Relaxed crystal structures

Rb2MgHfO4 (Pnnm), relaxed in r2SCAN:
{"group": "Pnnm", "cell": {"a": 12.78, "b": 5.616, "c": 3.245}, "sites": [["Hf", "2a", 0, 0, 0], ["Mg", "2d", 0, 0.5, 0.5], ["Rb", "4g", 0.247, 0.6665, 0], ["O", "4g", 0.0825, 0.3206, 0], ["O", "4g", 0.4138, 0.3491, 0]]}

Li2MgCdHfO5 (C2), relaxed in r2SCAN:
{"group": "C2", "cell": {"a": 5.512, "b": 15.551, "c": 5.347, "beta": 111.08}, "sites": [["Hf", "2a", 0, 0.997, 0], ["Hf", "2a", 0, 0.2037, 0], ["Cd", "2a", 0, 0.3974, 0], ["Cd", "2a", 0, 0.6018, 0], ["Mg", "2a", 0, 0.797, 0], ["Li", "2b", 0, 0.1027, 0.5], ["Li", "2b", 0, 0.2932, 0.5], ["Li", "2b", 0, 0.4934, 0.5], ["Li", "2b", 0, 0.7026, 0.5], ["Mg", "2b", 0, 0.8927, 0.5], ["O", "4c", 0.2183, 0.0998, 0.2365], ["O", "4c", 0.2681, 0.2929, 0.2456], ["O", "4c", 0.2787, 0.4958, 0.2481], ["O", "4c", 0.2699, 0.7082, 0.2323], ["O", "4c", 0.2195, 0.9017, 0.2513]]}

Li2MgCdHfO5 (C2), relaxed in r2SCAN:
{"group": "C2", "cell": {"a": 5.488, "b": 15.204, "c": 5.515, "beta": 112.86}, "sites": [["Hf", "2a", 0, 0, 0], ["Hf", "2b", 0, 0.6991, 0.5], ["Cd", "2a", 0, 0.3939, 0], ["Cd", "2a", 0, 0.6048, 0], ["Mg", "2b", 0, 0.9023, 0.5], ["Mg", "2b", 0, 0.3016, 0.5], ["Li", "2b", 0, 0.1043, 0.5], ["Li", "2a", 0, 0.7971, 0], ["Li", "2b", 0, 0.4957, 0.5], ["Li", "2a", 0, 0.2043, 0], ["O", "4c", 0.2436, 0.101, 0.2522], ["O", "4c", 0.2514, 0.2972, 0.2819], ["O", "4c", 0.2867, 0.4984, 0.2411], ["O", "4c", 0.234, 0.7081, 0.2794], ["O", "4c", 0.2363, 0.9055, 0.2609]]}

Li3Mg2Hf2O6N (C2/m), relaxed in r2SCAN:
{"group": "C2/m", "cell": {"a": 13.019, "b": 3.109, "c": 7.428, "beta": 111.26}, "sites": [["N", "2a", 0, 0, 0], ["Hf", "4i", 0.5761, 0, 0.2251], ["Mg", "4i", 0.1474, 0, 0.9158], ["Li", "4i", 0.7057, 0, 0.6488], ["Li", "2c", 0, 0, 0.5], ["O", "4i", 0.5701, 0, 0.7239], ["O", "4i", 0.1394, 0, 0.4142], ["O", "4i", 0.7102, 0, 0.133]]}

Na3Mg2Hf2O6N (C2/m), relaxed in r2SCAN:
{"group": "C2/m", "cell": {"a": 13.486, "b": 3.148, "c": 7.964, "beta": 110.84}, "sites": [["N", "2a", 0, 0, 0], ["Hf", "4i", 0.5719, 0, 0.2063], ["Mg", "4i", 0.1493, 0, 0.9242], ["Na", "4i", 0.7047, 0, 0.6407], ["Na", "2c", 0, 0, 0.5], ["O", "4i", 0.5689, 0, 0.7461], ["O", "4i", 0.1325, 0, 0.3836], ["O", "4i", 0.7058, 0, 0.1207]]}

Ag2MgHfO4 (Pnnm), relaxed in r2SCAN:
{"group": "Pnnm", "cell": {"a": 12.459, "b": 5.455, "c": 3.19}, "sites": [["Hf", "2a", 0, 0, 0], ["Mg", "2d", 0, 0.5, 0.5], ["Ag", "4g", 0.2464, 0.3373, 0], ["O", "4g", 0.0806, 0.3298, 0], ["O", "4g", 0.415, 0.3416, 0]]}

Li4Mg3HgHf2O10 (C2), relaxed in r2SCAN:
{"group": "C2", "cell": {"a": 5.472, "b": 15.022, "c": 5.513, "beta": 113.76}, "sites": [["Hf", "2a", 0, 0, 0], ["Hf", "2b", 0, 0.6956, 0.5], ["Hg", "2a", 0, 0.3967, 0], ["Mg", "2a", 0, 0.6057, 0], ["Mg", "2b", 0, 0.9045, 0.5], ["Mg", "2b", 0, 0.2975, 0.5], ["Li", "2b", 0, 0.1046, 0.5], ["Li", "2a", 0, 0.7935, 0], ["Li", "2b", 0, 0.4954, 0.5], ["Li", "2a", 0, 0.2026, 0], ["O", "4c", 0.2677, 0.0993, 0.2299], ["O", "4c", 0.2443, 0.2942, 0.2861], ["O", "4c", 0.2823, 0.5083, 0.2375], ["O", "4c", 0.2259, 0.7004, 0.2706], ["O", "4c", 0.2225, 0.9042, 0.2726]]}

Li2MgCdHfO5 (Cm), relaxed in r2SCAN:
{"group": "Cm", "cell": {"a": 5.304, "b": 9.273, "c": 12.782, "beta": 97.01}, "sites": [["Cd", "2a", 0, 0, 0], ["Cd", "4b", -0.0015, 0.326, -0.0011], ["Hf", "2a", 0.3962, 0, 0.2117], ["Li", "4b", 0.3983, 0.3302, 0.2074], ["Hf", "2a", 0.8197, 0, 0.405], ["Li", "4b", 0.817, 0.3315, 0.4051], ["Mg", "2a", 0.2121, 0, 0.5961], ["Mg", "4b", 0.2111, 0.3255, 0.5968], ["Hf", "2a", 0.6028, 0, 0.7871], ["Li", "4b", 0.6026, 0.3364, 0.7912], ["O", "2a", 0.6861, 0, 0.1113], ["O", "4b", 0.7076, 0.3376, 0.1182], ["O", "2a", 0.1116, 0, 0.3088], ["O", "4b", 0.1098, 0.351, 0.3076], ["O", "2a", 0.534, 0, 0.5037], ["O", "4b", 0.5082, 0.3404, 0.5037], ["O", "2a", 0.891, 0, 0.6916], ["O", "4b", 0.9126, 0.3422, 0.6883], ["O", "2a", 0.3088, 0, 0.8839], ["O", "4b", 0.2929, 0.3385, 0.8819]]}

Li2MgCdHfO5 (P1), relaxed in r2SCAN:
{"group": "P1", "cell": {"a": 5.315, "b": 5.318, "c": 12.794, "alpha": 85.6, "beta": 97.36, "gamma": 119.24}, "sites": [["Cd", "1a", 0, 0, 0], ["Cd", "1a", 0.3382, 0.6598, -0.0005], ["Cd", "1a", 0.6799, 0.3417, -0.0002], ["Hf", "1a", 0.3993, -0.007, 0.2126], ["Li", "1a", 0.7317, 0.6455, 0.2075], ["Li", "1a", 0.0649, 0.3295, 0.2064], ["Hf", "1a", 0.8262, -0.0141, 0.4054], ["Li", "1a", 0.1521, 0.651, 0.4038], ["Li", "1a", 0.4786, 0.3344, 0.4053], ["Hf", "1a", 0.8863, 0.3483, 0.5992], ["Li", "1a", 0.2363, 0.0121, 0.5978], ["Li", "1a", 0.5466, 0.6774, 0.6003], ["Mg", "1a", 0.6053, 0.0022, 0.7912], ["Mg", "1a", 0.9482, 0.688, 0.7902], ["Mg", "1a", 0.2863, 0.3408, 0.7906], ["O", "1a", 0.6902, -0.0086, 0.113], ["O", "1a", 0.3741, 0.3194, 0.1176], ["O", "1a", 0.0512, 0.6726, 0.1185], ["O", "1a", 0.1184, -0.0058, 0.3103], ["O", "1a", 0.4635, 0.6928, 0.311], ["O", "1a", 0.7601, 0.2874, 0.3047], ["O", "1a", 0.5591, 0.0193, 0.5062], ["O", "1a", 0.8513, 0.6639, 0.5004], ["O", "1a", 0.1538, 0.318, 0.4992], ["O", "1a", 0.5984, 0.345, 0.6971], ["O", "1a", 0.9202, 0.0307, 0.7004], ["O", "1a", 0.2354, 0.6616, 0.6959], ["O", "1a", 0.3061, 0.0059, 0.8811], ["O", "1a", 0.6387, 0.6718, 0.8798], ["O", "1a", 0.9744, 0.3414, 0.8841]]}
